Relaxed structures: Fm-3m NaBr(100) on I41/amd BaCu2O2(001)

2 cells of NaBr(100) on 1 of BaCu2O2(001), with [010] along [100]; the film is strained by −3.4% and −3.4% in the plane and +1.4% along its normal. The learned potential PET-MAD placed the film on the substrate, for up to three pairs of terminations. DFT then relaxed up to 6 Å on each side of the interface, with the rest of the substrate held and the rest of the film rigid, and the same atoms of each slab alone.

The interface (8 Ba, 14 Br, 16 Cu, 14 Na and 16 O atoms), relaxed in r2SCAN+rVV10:
68
Lattice="5.6927 0 0 0 5.6927 0 0 0 51.84" pbc="T T F"
O 5.657 0.018 6.696
Cu 5.679 1.822 6.725
Ba 2.846 5.625 6.659
O 2.84 2.892 7.076
Cu 1.48 2.893 8.268
Cu 4.196 2.895 8.275
Ba 5.687 0.007 9.299
O 5.687 2.953 9.336
O 2.843 0.006 9.377
Cu 2.845 1.444 10.535
Cu 2.845 4.246 10.523
O 2.846 2.846 11.736
Ba 0 2.846 11.839
O 0 0 11.943
Cu 1.423 0 13.093
Cu 4.269 0 13.093
O 2.846 0 14.242
Ba 2.846 2.846 14.346
O 0 2.846 14.45
Cu 0 1.423 15.599
Cu 0 4.269 15.599
O 0 0 16.749
Ba 2.846 0 16.853
O 2.846 2.846 16.956
Cu 1.423 2.846 18.106
Cu 4.269 2.846 18.106
O 0 2.846 19.256
Ba 0 0 19.36
O 2.846 0 19.463
Cu 2.84 1.425 20.598
Cu 2.84 4.268 20.596
O 2.834 2.848 21.734
Ba 5.68 2.854 21.915
O 5.673 0.056 21.975
Cu 4.232 0 23.107
Cu 1.414 5.691 23.114
Ba 2.833 2.787 24.313
O 2.824 5.686 24.282
O 5.636 2.89 24.486
Cu 5.665 4.682 24.875
Na 2.816 5.667 26.715
Br 5.663 0.009 27.03
Na 5.655 2.774 26.953
Br 2.808 2.832 27.452
Br 5.654 2.811 30.138
Br 2.809 5.668 30.14
Na 5.656 5.656 30.207
Na 2.807 2.822 30.322
Br 2.808 2.818 33.19
Na 5.655 2.818 33.19
Na 2.808 5.664 33.19
Br 5.655 5.664 33.19
Na 2.808 2.818 36.176
Br 5.655 2.818 36.176
Br 2.808 5.664 36.176
Na 5.655 5.664 36.176
Br 2.808 2.818 39.162
Na 5.655 2.818 39.162
Na 2.808 5.664 39.162
Br 5.655 5.664 39.162
Br 5.662 2.819 42.128
Br 2.815 5.665 42.128
Na 2.818 2.822 42.169
Na 5.665 5.668 42.169
Na 5.661 2.819 45.057
Na 2.815 5.665 45.057
Br 2.815 2.818 45.211
Br 5.662 5.664 45.211

The strained slab of Fm-3m NaBr(100) alone (14 Br and 14 Na atoms), relaxed in r2SCAN+rVV10:
28
Lattice="5.6927 0 0 0 5.6927 0 0 0 32" pbc="T T F"
Br 2.805 2.832 6.968
Br 5.652 5.677 6.971
Na 5.652 2.834 7.131
Na 2.807 5.678 7.128
Na 2.803 2.83 9.996
Br 5.649 2.831 10.049
Br 2.803 5.675 10.045
Na 5.65 5.68 10.002
Br 2.8 2.83 13.011
Na 5.646 2.83 13.011
Na 2.8 5.677 13.011
Br 5.646 5.677 13.011
Na 2.8 2.83 15.997
Br 5.646 2.83 15.997
Br 2.8 5.677 15.997
Na 5.646 5.677 15.997
Br 2.8 2.83 18.983
Na 5.646 2.83 18.983
Na 2.8 5.677 18.983
Br 5.646 5.677 18.983
Br 5.653 2.831 21.949
Br 2.807 5.678 21.949
Na 2.81 2.834 21.99
Na 5.656 5.681 21.99
Na 5.653 2.831 24.878
Na 2.806 5.678 24.878
Br 2.807 2.83 25.032
Br 5.653 5.676 25.032
